Relaxed structures from a DFT study of these cases:
- bulk wurtzite AlN; stress-free
- bulk bcc W; stress-free
- a shorted capacitor of wurtzite AlN (0001) between W(110) electrodes; 8 cation planes thick, bcc W strained to fit the film, abrupt single-domain model

They can include metastable forms, forms that only their symmetry keeps from distorting, and reference structures, such as a clean host or a free molecule. Many lattices were held, and may come from another functional. Learned potentials proposed many of the starting structures, and made any amorphous part.

A periodic stack of film and electrode (40 Al, 40 N and 30 W atoms), relaxed in r2SCAN+rVV10 with its third lattice vector free:
110
Lattice="0 5.3705 0 -7.7517 2.6853 0 4.0517 -0.4966 31.5119" pbc="T T T"
Al -6.235 5.465 0.031
N -0.028 0.098 1.8
N -1.554 2.776 1.8
N -4.672 2.829 1.867
N -6.254 5.463 1.891
N -3.048 5.464 1.878
Al -3.101 3.678 2.444
Al -0.033 3.693 2.445
Al -4.651 6.368 2.378
Al -1.539 1.004 2.463
Al -6.232 3.676 2.455
N -1.551 1.011 4.341
N -6.223 3.678 4.337
N -3.104 3.68 4.33
N -0.022 3.696 4.33
N -4.658 6.367 4.295
Al -4.661 2.782 4.912
Al -1.56 2.795 4.944
Al -6.21 5.48 4.909
Al -3.114 5.477 4.914
Al -0.013 5.477 4.946
N -4.662 2.79 6.806
N -1.56 2.792 6.826
N -6.212 5.479 6.804
N -3.113 5.477 6.808
N -0.012 5.476 6.827
Al -1.565 1 7.418
Al -6.209 3.689 7.409
Al -3.115 3.687 7.412
Al -0.008 3.685 7.419
Al -4.663 6.372 7.409
N -1.564 1 9.304
N -6.212 3.688 9.299
N -3.114 3.686 9.301
N -0.01 3.685 9.305
N -4.664 6.372 9.299
Al -4.665 2.792 9.901
Al -1.563 2.791 9.9
Al -6.212 5.476 9.902
Al -3.115 5.477 9.899
Al -0.011 5.476 9.898
N -4.667 2.792 11.791
N -1.562 2.791 11.789
N -6.214 5.477 11.791
N -3.114 5.476 11.786
N -0.012 5.476 11.786
Al -1.562 0.998 12.384
Al 1.532 1.003 12.391
Al -3.113 3.686 12.385
Al -0.012 3.689 12.391
Al -4.662 6.371 12.387
N -1.562 0.995 14.27
N 1.524 1.008 14.283
N -3.111 3.683 14.272
N -0.011 3.692 14.283
N -4.657 6.372 14.275
Al -4.672 2.797 14.862
Al -1.561 2.781 14.872
Al 1.544 2.803 14.881
Al -3.107 5.471 14.877
Al -0.023 5.479 14.891
N -4.689 2.804 16.738
N -1.559 2.771 16.755
N 1.549 2.82 16.776
N -3.103 5.458 16.771
N -0.032 5.485 16.804
Al 1.511 1.035 17.401
Al -3.131 3.64 17.38
Al -0.015 3.689 17.405
Al -4.625 6.399 17.394
Al -1.583 6.371 17.454
W -0.285 5.272 19.919
W 2.324 0.75 20.012
W -2.958 1.737 19.99
W -0.351 2.596 19.998
W 2.251 3.444 20.01
W -2.901 4.426 20.018
W 0.966 1.68 22.205
W -4.197 2.582 22.231
W -1.611 3.488 22.191
W 0.961 4.37 22.204
W -4.203 5.28 22.204
W -1.603 6.169 22.206
W 2.263 0.801 24.447
W -0.311 2.577 24.448
W -2.917 4.38 24.441
W -2.915 7.045 24.439
W 2.259 3.489 24.478
W -0.317 5.269 24.452
W -1.678 3.385 26.54
W 1.026 1.734 26.728
W 0.987 4.461 26.749
W -4.197 5.299 26.718
W -1.61 6.172 26.725
W -4.199 2.589 26.765
N -0.907 4.568 27.951
W -0.102 2.733 28.786
W -2.888 4.505 28.912
W -2.82 1.836 28.958
W 2.334 0.748 29.091
W 2.413 3.48 29.068
W -0.245 5.757 29.315
N -3.654 5.924 30.752
N -2.212 3.201 30.854
N 0.932 3.179 30.881
N -0.579 5.814 31.278
Al 3.928 -0.3 31.396
Al 2.493 2.2 31.407
Al -0.634 2.306 31.491
Al 1.063 4.948 31.494
